Relaxed structures: amorphous SiO2/HfO2 with an oxide layer of 75% Ga and 25% Ce

Each slab has the added oxide between SiO2 below and HfO2 above. Learned potentials melted, quenched and relaxed it. DFT then relaxed only its middle, for up to 12 steps.

A slab (Ce2Ga6Hf24O109Si24), relaxed in r2SCAN:
165
Lattice="10.5 0 0 0 10.5 0 0 0 29" pbc="T T F"
O 6.88 1.986 5.349
O 9.453 3.037 5.339
O 0.9 5.006 5.443
O 8.8 5.603 5.563
O 7.811 8.13 5.584
O 8.746 0.333 5.722
O 3.539 5.602 5.74
O 6.226 5.941 5.843
Si 8.409 1.913 5.925
O 4.389 0.881 6.002
O 4.967 3.49 6.048
Si 9.922 4.499 5.959
O 1.839 7.519 5.953
Si 2.026 5.938 6.206
Si 7.684 6.596 6.186
Si 5.539 1.998 6.272
O 10.185 8.838 6.272
Si 8.664 9.329 6.332
O 2.057 10.131 6.254
Si 4.941 5.082 6.359
Si 1.22 8.806 6.696
Si 3.386 0.126 7.043
O 8.416 2.32 7.496
O 10.035 4.465 7.588
O 3.985 9.291 7.729
O 5.978 1.661 7.818
O 1.813 5.718 7.807
O 7.998 6.759 7.8
O 8.048 9.364 7.853
O 4.933 5.23 7.962
O 3.024 1.074 8.286
O 1.264 8.725 8.317
O 1.68 3.224 8.385
Si 0.859 4.606 8.502
O 5.887 7.891 8.511
Si 7.259 2.281 8.611
Si 7.469 8.053 8.652
Si 4.512 8.521 9.03
Si 2.857 2.425 9.124
O 6.827 3.74 9.148
O 4.268 3.162 9.3
Si 5.339 4.367 9.253
O 10.261 0.243 9.439
Si 0.652 9.378 9.641
O 7.844 1.401 9.835
O 3.66 7.314 9.778
O 0.528 4.658 10.092
O 7.68 7.989 10.236
O 10.208 8.204 10.214
O 4.782 9.616 10.28
Si 9.178 0.823 10.533
O 5.273 5.354 10.517
O 2.205 2.462 10.615
O 1.773 9.67 10.744
Si 3.962 6.212 10.96
Si 1.609 3.919 11.068
O 2.823 4.988 11.144
Si 8.908 8.468 11.132
O 9.837 1.945 11.494
O 8.806 10.048 11.478
Si 4.819 10.108 11.869
O 4.808 1.236 12.112
Si 1.899 9.863 12.353
O 4.027 6.688 12.479
O 9.123 7.584 12.453
O 1.099 3.524 12.571
O 6.125 9.499 12.604
O 3.45 9.579 12.642
O 1.434 0.86 12.712
Si 0.353 2.042 12.769
O 1.07 6.327 12.879
O 0.855 8.906 13.181
Si 0.062 7.487 13.253
Ga 4.473 2.048 13.707
Ce 2.825 5.323 13.747
O 10.11 2.016 14.177
O 4.647 3.855 14.161
O 7.536 4.59 14.245
Ga 6.756 9.376 14.275
Ga 8.074 6.248 14.735
O 9.85 7.141 14.702
O 6.842 7.563 14.732
O 3.232 1.279 14.819
O 8.199 10.156 15.029
O 5.758 1.793 15.222
O 3.676 6.336 15.368
Hf 6.375 3.758 15.53
O 1.401 5.117 15.534
O 5.168 9.385 15.453
Hf 9.351 1.059 15.694
Ga 10.496 6.101 16.121
Hf 5.174 7.408 16.054
Hf 4.426 0.601 16.185
O 8.052 2.375 16.38
O 6.065 5.597 16.431
O 8.73 5.724 16.444
O 0.13 0.716 17.197
Ce 2.681 5.546 17.465
O 3.929 3.659 17.633
O 0.765 6.929 17.563
O 3.809 7.49 17.603
O 3.21 0.766 17.816
O 6.297 7.72 17.828
O 5.844 0.56 17.86
O 1.275 3.709 17.945
O 6.645 3.796 17.984
Hf 7.469 5.852 18.107
Hf 7.432 1.891 18.312
Ga 2.54 2.402 18.392
O 8.424 0.008 18.464
Ga 7.429 9.026 18.592
O 8.585 7.625 18.764
O 9.164 5.23 19.02
Hf 10.364 0.472 19.136
O 9.152 2.286 19.265
Hf 5.033 3.926 19.4
O 3.859 5.641 19.406
Hf 10.427 7.231 19.376
Hf 4.744 7.561 19.439
Hf 4.606 0.424 19.521
Hf 10.471 3.852 19.467
O 0.552 9.13 19.704
O 3.684 9.182 19.724
O 1.133 1.966 19.822
O 3.775 2.306 19.825
O 6.353 5.701 19.84
O 6.282 2.124 19.948
O 1.075 5.618 19.944
O 6.222 9.195 19.942
O 5.109 0.388 21.562
O 10.358 0.385 21.558
O 5.108 3.885 21.562
O 10.357 3.88 21.554
O 5.108 7.385 21.561
O 10.356 7.384 21.554
O 2.388 3.886 21.749
O 2.389 0.384 21.753
O 7.639 0.39 21.756
O 7.637 3.887 21.756
O 2.388 7.385 21.754
O 7.637 7.388 21.761
Hf 1.274 2.134 22.035
Hf 6.523 2.138 22.045
Hf 1.275 5.633 22.036
Hf 6.525 5.637 22.046
Hf 1.276 9.135 22.038
Hf 6.526 9.139 22.044
Hf 3.861 0.385 23.145
Hf 9.113 0.387 23.145
Hf 3.859 3.885 23.145
Hf 9.113 3.885 23.143
Hf 3.862 7.384 23.146
Hf 9.115 7.385 23.145
O 5.159 2.135 23.522
O 10.411 2.136 23.514
O 5.16 5.636 23.52
O 10.411 5.633 23.511
O 5.159 9.134 23.517
O 10.411 9.13 23.514
O 2.716 2.137 23.561
O 7.968 2.138 23.57
O 2.716 5.634 23.566
O 7.97 5.636 23.572
O 2.717 9.136 23.567
O 7.969 9.141 23.571

A slab (Ce2Ga6Hf24O109Si24), relaxed in r2SCAN:
165
Lattice="10.5 0 0 0 10.5 0 0 0 29" pbc="T T F"
O 8.882 0.385 5.085
O 0.942 1.291 5.178
O 3.593 0.827 5.312
O 0.524 9.231 5.307
O 6.196 0.616 5.397
O 0.556 6.672 5.539
Si 10.387 0.167 5.665
O 2.601 3.229 5.82
Si 7.65 1.052 5.93
Si 2.325 1.642 5.921
O 7.774 2.646 5.878
O 9.667 4.363 6.036
O 2.803 8.039 6.043
O 5.389 7.23 6.227
Si 1.197 8.036 6.16
Si 4.857 0.524 6.295
O 7.023 5.058 6.3
O 4.294 5.002 6.631
Si 0.125 5.529 6.605
Si 8.195 3.984 6.657
Si 5.708 5.776 6.888
Si 4.173 8.086 6.904
Si 2.924 4.26 7.035
O 4.696 9.592 6.997
O 10.269 0.291 7.275
O 1.544 5.079 7.265
O 7.701 0.554 7.482
O 2.305 1.253 7.524
O 4.858 1.587 7.553
O 9.619 6.216 7.699
O 0.794 8.129 7.757
O 8.791 8.791 8.179
Si 8.999 10.402 8.185
O 8.339 3.732 8.253
Si 3.509 1.893 8.431
O 3.242 3.494 8.44
O 3.883 7.493 8.398
Si 9.894 7.629 8.435
O 5.988 5.991 8.476
Si 5.079 6.919 9.429
O 9.297 0.487 9.665
Si 8.662 3.984 9.836
O 3.458 1.167 9.869
O 9.715 7.245 9.965
O 6.125 8.003 10.01
O 10.245 4.19 10.063
O 7.785 2.771 10.625
O 4.356 6.279 10.696
O 7.785 5.106 10.753
Ga 1.047 4.992 11.068
O 2.702 4.319 11.152
O 7.866 9.518 11.244
Ce 3.185 10.098 11.23
Si 9.223 10.388 11.173
O 1.338 6.87 11.281
Si 10.466 7.706 11.302
O 10.498 9.326 11.252
Si 6.45 8.789 11.386
O 5.185 9.812 11.472
Si 7.002 3.883 11.568
O 5.389 4.03 11.552
Si 4.054 5.007 11.69
O 9.233 0.92 12.401
O 1.754 0.035 12.629
O 9.586 7.24 12.589
O 0.194 4.739 12.823
O 6.496 7.964 12.789
O 7.501 3.598 13.116
O 2.228 2.521 13.195
O 3.907 5.562 13.2
O 3.949 0.44 13.51
Si 9.983 6.022 13.575
Si 2.393 1.034 13.762
O 6.597 0.749 13.959
Hf 8.38 1.709 14.029
Ga 1.107 3.602 14.106
O 8.594 5.832 14.456
Si 5.162 0.453 14.63
O 10.048 2.854 14.719
O 0.534 6.401 14.723
Ga 7.124 4.557 14.78
Ce 7.141 8.123 14.798
Ga 3.883 4.941 14.887
O 5.381 3.884 15.067
O 1.892 0.895 15.256
O 2.23 4.211 15.428
O 6.286 6.325 15.382
O 5.387 9.523 15.439
O 9.045 0.428 15.484
O 4.559 1.471 15.72
O 7.638 2.909 15.685
O 9.329 8.388 15.977
Hf 9.948 6.444 16.394
Ga 9.549 3.032 16.508
O 3.874 5.754 16.61
Si 9.581 9.899 16.6
O 9.092 4.759 16.842
Hf 5.668 2.838 16.872
Hf 2.549 1.462 17.064
O 6.883 8.113 17.144
O 0.555 10.121 17.247
O 0.828 2.8 17.382
Ga 2.476 4.697 17.36
Hf 5.576 6.494 17.449
O 3.712 3.1 17.489
O 1.071 6.161 17.456
O 6.412 1.078 17.551
O 6.448 4.604 17.572
Hf 5.293 9.692 17.623
O 3.527 10.418 17.688
O 8.613 9.956 17.939
O 4.577 7.976 18.235
O 8.875 2.709 18.262
O 9.05 6.583 18.396
Hf 8.023 4.643 18.953
Hf 7.833 1.132 19.075
Hf 7.989 8.2 19.065
O 1.971 1.248 19.205
O 2.115 4.695 19.219
O 6.642 6.451 19.341
Hf 0.779 9.868 19.287
Hf 0.392 2.743 19.394
Hf 0.543 6.463 19.403
O 1.919 8.126 19.38
O 6.52 9.81 19.409
O 6.705 2.885 19.52
O 9.919 0.968 19.736
O 10.005 4.598 19.696
O 9.938 8.392 19.709
O 4.045 2.889 20.606
O 4.05 6.375 20.61
O 4.042 9.913 20.599
O 7.535 4.731 21.028
O 7.465 1.042 21.083
Hf 3.079 4.631 21.117
Hf 3.089 8.139 21.1
O 7.503 8.143 21.06
Hf 3.086 1.157 21.151
O 1.54 2.892 21.159
O 1.562 6.341 21.189
O 1.61 9.968 21.19
Hf 5.987 2.893 21.44
Hf 5.987 6.397 21.439
Hf 5.987 9.894 21.443
O 5.097 1.144 22.065
O 9.572 2.884 22.096
O 5.098 4.644 22.058
O 9.571 6.39 22.099
O 5.096 8.144 22.067
O 9.571 9.888 22.108
Hf 8.509 1.142 22.812
Hf 8.511 4.643 22.8
Hf 8.509 8.143 22.808
O 2.149 1.14 22.986
Hf 0.823 2.889 23.033
O 2.151 4.644 22.984
Hf 0.824 6.391 23.035
O 2.153 8.143 22.996
Hf 0.824 9.888 23.038
O 7.295 2.892 23.159
O 7.293 6.386 23.155
O 7.292 9.888 23.165
O 10.284 1.143 23.881
O 10.284 4.637 23.872
O 10.283 8.137 23.88

A slab (Ce2Ga6Hf24O109Si24), relaxed in r2SCAN:
165
Lattice="10.5 0 0 0 10.5 0 0 0 29" pbc="T T F"
O 8.595 2.858 5.352
O 0.786 3.398 5.528
O 10.207 0.818 5.616
O 5.875 2.416 5.673
O 2.65 5.409 5.69
O 3.262 2.797 5.827
O 3.583 8.041 5.9
O 1.741 9.798 5.892
Si 10.053 2.413 5.954
O 4.184 0.282 6.112
Si 2.167 3.931 6.231
Si 7.246 3.088 6.253
O 9.866 8.601 6.31
Si 4.482 1.883 6.357
Si 0.245 10.005 6.426
O 7.181 4.684 6.536
O 5.073 6.066 6.464
Si 3.532 6.531 6.504
O 7.477 7.368 6.502
Si 3.209 9.513 6.488
Si 6.567 6.095 7.039
Si 8.673 8.107 7.334
O 10.048 2.59 7.564
O 7.49 2.323 7.662
O 4.572 2.184 7.947
O 2.063 4.099 7.866
O 2.935 6.519 8.025
O 0.291 10.341 8.017
O 3.147 9.309 8.09
O 8.343 9.506 8.129
Si 8.811 2.454 8.584
O 8.938 7.068 8.603
O 6.499 6.269 8.66
Si 2.335 5.307 8.937
O 5.918 0.125 8.987
Si 9.527 10.202 9.026
Si 4.852 1.348 9.286
O 8.981 1.148 9.505
O 8.735 3.791 9.454
Si 7.63 6.87 9.642
O 0.94 5.663 9.682
Si 3.338 9.52 9.672
O 3.477 0.645 9.84
O 3.371 4.901 10.142
O 7.185 8.323 10.248
O 2.064 8.782 10.336
Si 6.188 9.615 10.264
O 5.473 2.293 10.447
O 4.7 8.92 10.362
O 9.992 9.469 10.369
O 7.76 5.769 10.827
Si 8.44 4.273 10.96
Si 0.691 8.78 11.197
Si 0.507 5.755 11.252
O 6.766 0.208 11.373
O 0.112 7.302 11.544
O 9.859 4.678 11.644
Si 6.462 1.839 11.661
O 7.63 3.038 11.672
Si 3.308 5.077 11.769
O 1.782 5.427 12.169
O 4.214 6.322 12.264
O 3.667 3.673 12.546
O 1.046 9.601 12.544
O 2.902 1.022 12.747
O 3.623 8.949 12.91
O 5.776 1.824 13.116
Si 2.798 2.535 13.325
Si 2.455 10.023 13.263
Si 4.139 7.479 13.439
O 1.287 3.004 13.498
O 5.665 7.595 14.005
O 3.059 7.069 14.54
Ga 6.42 1.181 14.65
O 2.177 10.101 14.845
O 8.164 1.887 14.863
O 3.335 2.368 14.948
O 9.341 4.326 14.852
Ga 0.521 3.715 14.977
Ce 7.404 7.614 15.192
O 6.838 9.981 15.236
O 9.124 8.684 15.376
Ga 2.19 1.058 15.847
Ce 8.909 0.261 15.99
O 0.604 2.026 16.002
O 5.936 2.371 16.045
O 1.285 5.057 16.007
O 7.025 5.471 16.046
Ga 2.783 6.149 16.017
Ga 4.38 3.405 16.09
Hf 8.099 3.662 16.151
O 4.363 5.189 16.365
O 8.904 2.124 17.424
O 2.105 0.619 17.61
O 2.151 6.918 17.579
O 7.209 7.559 17.607
O 9.291 4.538 17.67
O 7.212 0.171 17.845
O 4.033 2.955 17.825
Hf 5.978 5.759 17.839
O 4.728 7.418 17.898
O 4.689 0.164 17.961
O 6.722 3.764 18.025
O 10.046 7.376 18.042
O 10.071 10.421 17.985
Hf 0.596 5.542 18.104
Hf 0.55 1.906 18.187
O 1.417 3.671 18.191
Hf 5.852 1.882 18.294
Hf 5.899 9.059 18.379
Ga 0.478 8.881 18.549
Hf 3.274 7.138 19.344
O 2.103 8.963 19.32
Hf 3.218 0.258 19.396
Hf 8.351 3.833 19.398
Hf 8.519 7.279 19.441
Hf 8.501 0.315 19.475
Hf 3.031 3.681 19.482
O 7.27 5.681 19.475
O 4.53 5.371 19.58
O 7.283 1.966 19.742
O 1.994 5.553 19.682
O 1.996 1.847 19.774
O 7.327 9.001 19.772
O 4.59 1.927 19.939
O 9.815 2.028 19.86
O 9.794 5.473 19.906
O 4.558 8.976 19.928
O 9.803 9.007 20.002
O 3.415 0.226 21.562
O 8.666 0.232 21.556
O 3.411 3.73 21.559
O 8.66 3.732 21.557
O 3.414 7.23 21.562
O 8.663 7.224 21.559
O 5.943 0.226 21.748
O 5.939 3.726 21.75
O 0.691 0.225 21.758
O 0.689 3.726 21.762
O 0.691 7.22 21.76
O 5.94 7.227 21.75
Hf 4.825 1.976 22.04
Hf 10.076 1.976 22.043
Hf 4.824 5.476 22.039
Hf 10.075 5.473 22.049
Hf 4.824 8.977 22.044
Hf 10.078 8.973 22.043
Hf 2.162 0.224 23.147
Hf 7.412 0.226 23.139
Hf 2.163 3.724 23.148
Hf 7.409 3.725 23.141
Hf 2.162 7.223 23.149
Hf 7.41 7.225 23.141
O 3.455 1.975 23.513
O 8.703 1.978 23.512
O 3.458 5.476 23.516
O 8.704 5.475 23.521
O 3.456 8.978 23.519
O 8.704 8.979 23.509
O 1.014 1.974 23.574
O 6.262 1.976 23.567
O 1.015 5.473 23.58
O 6.263 5.476 23.565
O 1.013 8.972 23.572
O 6.263 8.977 23.567

A slab (Ce2Ga6Hf24O109Si24), relaxed in r2SCAN:
165
Lattice="10.5 0 0 0 10.5 0 0 0 29" pbc="T T F"
O 2.804 2.815 5.41
O 8.186 3.61 5.391
O 4.209 0.537 5.621
O 5.684 2.677 5.557
O 9.304 6.249 5.648
O 0.268 4.088 5.731
O 7.726 0.898 5.775
O 0.856 7.983 5.833
Si 4.201 2.12 5.983
Si 7.235 2.443 6.066
Si 9.264 4.665 6.064
O 3.549 8.567 6.141
O 8.827 8.846 6.074
O 6.186 9.282 6.054
Si 1.425 3.113 6.302
Si 9.853 7.605 6.384
Si 4.667 9.713 6.442
Si 7.643 9.903 6.467
O 0.707 1.694 6.696
Si 2.077 8.446 6.816
O 1.689 9.894 7.421
O 4.124 2.274 7.589
O 8.797 4.752 7.619
O 7.365 2.613 7.688
O 1.978 3.761 7.687
Si 0.971 0.713 7.978
O 2.145 7.383 8.049
O 10.065 7.369 8.01
O 4.688 10.034 8.03
O 7.71 10.076 8.077
Si 2.926 2.761 8.556
Si 7.881 3.848 8.606
O 10.11 0.345 8.741
O 1.993 1.491 8.986
Si 0.854 7.152 9.014
Si 8.569 0.55 9.179
O 8.403 2.163 9.664
O 7.025 4.504 9.748
Si 4.881 9.909 9.657
O 3.564 3.527 9.761
O 1.198 5.851 9.901
O 5.25 8.342 9.921
O 0.466 8.392 10.035
O 6.008 0.374 10.333
O 3.437 10.188 10.38
O 8.806 10.215 10.599
Si 10.282 9.464 11.039
O 5.457 5.991 11.086
Si 6.264 4.635 11.232
O 0.93 0.087 11.342
Si 5.725 7.593 11.272
Si 3.588 3.319 11.355
O 7.341 7.785 11.416
Si 1.646 5.752 11.498
Si 2.549 0.31 11.594
O 5.223 3.423 11.609
O 2.956 1.899 11.781
O 2.734 4.567 11.903
O 2.223 7.15 11.977
Ce 7.263 1.189 12.056
O 0.266 5.293 12.192
O 9.702 8.67 12.329
O 7.406 4.495 12.367
O 4.973 8.064 12.587
Si 8.271 8.024 12.726
Ga 3.239 8.222 13.014
O 2.901 10.042 12.966
O 8.893 1.078 13.204
O 8.549 6.617 13.44
O 6.071 1.399 13.696
Ga 0.118 4.471 13.723
O 7.36 8.989 13.688
Si 7.768 5.249 13.816
O 0.429 2.791 14.267
Ga 10.274 1.071 14.418
O 8.896 4.36 14.562
O 6.44 5.575 14.619
O 0.818 10.168 14.683
O 2.773 7.938 14.786
O 4.596 10.233 15.041
Si 5.745 0.826 15.205
Si 7.395 9.007 15.335
O 0.863 5.118 15.375
Hf 2.635 10.336 15.396
O 2.598 1.79 15.625
O 3.76 4.917 15.579
O 8.912 8.573 15.594
O 7.074 0.04 15.787
Hf 2.296 6.45 15.93
Ga 3.808 3.081 16.023
O 5.397 2.093 16.153
O 6.378 8.026 16.199
O 10.125 1.537 16.312
Hf 10.242 3.521 16.268
Hf 5.502 5.969 16.337
Ga 9.805 8.261 17.066
O 6.037 4.383 17.182
O 0.949 7.366 17.168
O 3.762 6.814 17.279
O 8.695 3.685 17.4
O 2.138 10.164 17.422
O 3.623 3.211 17.869
O 9.831 9.93 17.943
O 4.798 9.996 17.874
Hf 0.712 0.978 17.981
O 9.171 6.771 18.033
O 0.706 3.158 18.125
Ga 5.893 8.593 18.059
O 5.999 6.699 18.431
Ce 5.848 2.913 18.641
O 7.63 1.591 19.085
O 7.427 8.725 19.09
O 2.101 5.389 19.215
Hf 0.66 6.865 19.197
Hf 3.39 10.076 19.228
Hf 9.099 3.325 19.268
Hf 3.857 6.623 19.32
O 2.152 1.32 19.419
O 2.285 8.1 19.408
Hf 8.535 10.329 19.434
Hf 2.618 3.37 19.471
Hf 7.861 6.506 19.463
O 7.437 4.56 19.557
O 10.022 1.377 19.772
O 4.702 1.456 19.852
O 4.513 4.719 19.871
O 10.003 5.089 19.884
O 4.727 8.428 19.891
O 9.962 8.315 19.965
O 3.443 3.149 21.484
O 8.694 3.157 21.487
O 3.448 6.655 21.483
O 8.696 6.654 21.488
O 3.446 10.161 21.487
O 8.697 10.154 21.488
O 0.721 3.155 21.683
O 5.972 3.153 21.681
O 0.724 6.653 21.677
O 5.974 6.655 21.684
O 0.723 10.154 21.685
O 5.976 10.155 21.678
Hf 4.857 1.403 21.971
Hf 10.109 1.404 21.971
Hf 4.861 4.904 21.967
Hf 10.108 4.904 21.971
Hf 4.862 8.406 21.969
Hf 10.11 8.403 21.971
Hf 2.195 3.153 23.07
Hf 7.442 3.153 23.071
Hf 2.196 6.652 23.066
Hf 7.446 6.653 23.074
Hf 2.196 10.154 23.073
Hf 7.445 10.154 23.071
O 3.488 1.405 23.447
O 8.737 1.406 23.442
O 3.49 4.903 23.437
O 8.739 4.906 23.446
O 3.49 8.406 23.439
O 8.74 8.404 23.444
O 1.047 1.405 23.498
O 6.296 1.403 23.497
O 1.049 4.907 23.496
O 6.297 4.904 23.496
O 1.049 8.401 23.497
O 6.298 8.407 23.499

A slab (Ce2Ga6Hf24O109Si24), relaxed in r2SCAN:
165
Lattice="10.5 0 0 0 10.5 0 0 0 29" pbc="T T F"
O 7.322 1.73 5.321
O 6.641 9.567 5.401
O 9.236 10.458 5.429
O 0.609 8.67 5.546
O 7.77 4.581 5.639
O 7.495 7.1 5.587
O 1.306 0.767 5.789
Si 7.697 0.242 5.873
O 10.034 6.24 5.852
O 2.22 6.694 6.046
O 4.83 7.526 5.988
Si 6.352 8.117 6.133
Si 0.179 10.134 6.084
Si 7.357 3.101 6.227
Si 8.454 5.959 6.229
O 3.028 2.708 6.26
O 4.219 4.967 6.349
Si 0.727 7.261 6.346
Si 3.73 6.478 6.613
O 5.844 3.1 6.845
Si 1.938 1.7 6.961
Si 4.263 3.494 7.016
O 8.655 2.882 7.156
O 7.672 0.173 7.507
O 6.643 8.289 7.715
O 0.143 10.117 7.714
O 0.671 2.4 7.762
O 8.443 6.073 7.862
O 0.541 7.594 7.947
O 2.887 0.908 8.048
O 3.634 6.554 8.21
Si 9.725 2.888 8.343
Si 7.491 9.409 8.516
O 3.903 3.24 8.608
Si 0.024 8.908 8.795
O 10.012 4.357 8.978
O 8.912 8.829 9.036
Si 3.603 1.766 9.238
Si 8.977 5.533 9.273
O 4.992 0.967 9.426
O 9.348 1.926 9.61
Si 3.833 6.48 9.834
O 6.763 9.779 9.949
O 7.663 4.946 10.021
O 0.861 9.209 10.079
O 5.42 6.377 10.258
O 9.708 6.572 10.287
O 3.323 7.952 10.361
O 3.026 5.328 10.628
Si 5.661 0.216 10.658
O 2.921 1.974 10.666
Si 6.651 5.701 11.054
Si 9.847 2.012 11.175
O 0.517 3.106 11.356
Si 0.475 9.581 11.596
O 4.57 9.894 11.635
O 10.39 0.562 11.697
Si 3.362 8.752 11.742
O 6.149 1.292 11.783
O 7.59 6.87 11.771
Si 9.232 7.034 11.775
Ce 2.406 3.674 11.93
O 6.157 4.515 12.041
O 8.662 2.45 12.134
O 9.816 8.534 12.084
Ga 6.971 2.931 12.293
O 1.965 9.438 12.252
O 9.925 6.07 12.877
O 3.769 7.736 12.933
O 3.891 2.571 13.416
Ce 5.02 0.836 13.88
O 6.893 2.511 14.12
O 1.711 3.767 14.152
O 7.191 10.195 14.384
Si 9.665 6.16 14.497
Si 3.987 8.043 14.51
O 8.299 7.016 14.63
Ga 8.182 1.244 14.814
O 5.511 7.493 14.803
O 3.882 9.638 14.789
Ga 7.224 8.447 14.888
O 9.896 1.634 15.034
O 9.619 4.661 15.087
O 0.398 6.908 15.227
Hf 3.361 3.288 15.352
O 2.977 7.18 15.432
O 4.966 4.644 15.502
O 4.897 1.912 15.718
Hf 0.321 3.237 15.684
O 2.122 1.715 15.835
Ga 6.367 3.256 15.811
Si 1.547 7.419 16.22
O 1.345 8.992 16.44
O 7.528 1.866 16.485
Hf 5.924 6.222 16.491
O 7.281 4.728 16.576
O 1.974 4.157 16.666
O 7.006 8.116 16.678
Hf 2.377 0.093 16.922
O 1.608 6.619 17.653
O 4.085 10.163 17.74
O 9.724 3.317 17.841
O 4.378 6.429 17.782
O 4.231 3.435 17.896
O 9.339 6.649 18.003
Ga 8.273 4.91 18.249
Hf 2.876 4.992 18.215
O 8.884 10.16 18.216
Hf 8.16 1.686 18.366
Hf 8.035 8.237 18.389
O 1.288 0.64 18.451
O 6.865 6.305 18.555
O 7.182 3.468 18.951
O 6.401 1.126 19.138
Hf 0.262 6.721 19.443
O 6.392 8.672 19.425
Hf 5.277 2.992 19.51
O 1.325 4.773 19.519
O 1.151 8.471 19.513
Hf 0.043 10.09 19.534
Hf 4.948 10.198 19.47
Hf 5.218 6.912 19.606
Ga 10.403 3.465 19.689
O 9.542 1.632 19.968
O 4.252 4.985 19.987
O 9.259 4.972 19.993
O 4.035 1.47 20.065
O 9.233 8.323 20.062
O 3.977 8.422 20.055
O 0.001 3.213 21.673
O 5.249 3.217 21.666
O 0.003 6.718 21.672
O 5.251 6.714 21.664
O 0.002 10.214 21.677
O 5.252 10.215 21.666
O 2.72 3.215 21.858
O 7.975 3.217 21.866
O 2.725 6.716 21.866
O 7.973 6.719 21.861
O 2.724 10.218 21.859
O 7.977 10.215 21.866
Hf 3.84 1.467 22.145
Hf 3.837 4.965 22.148
Hf 3.84 8.467 22.146
Hf 9.092 1.466 22.158
Hf 9.088 4.969 22.151
Hf 9.092 8.466 22.157
Hf 1.254 3.214 23.256
Hf 6.501 3.215 23.253
Hf 1.254 6.715 23.257
Hf 6.501 6.715 23.251
Hf 1.258 10.215 23.258
Hf 6.504 10.214 23.252
O 5.208 1.468 23.619
O 10.46 1.467 23.634
O 5.204 4.966 23.623
O 10.456 4.97 23.624
O 5.208 8.467 23.62
O 10.462 8.465 23.632
O 2.404 1.466 23.675
O 7.649 1.466 23.679
O 2.398 4.962 23.677
O 7.646 4.968 23.675
O 2.404 8.469 23.675
O 7.65 8.463 23.679
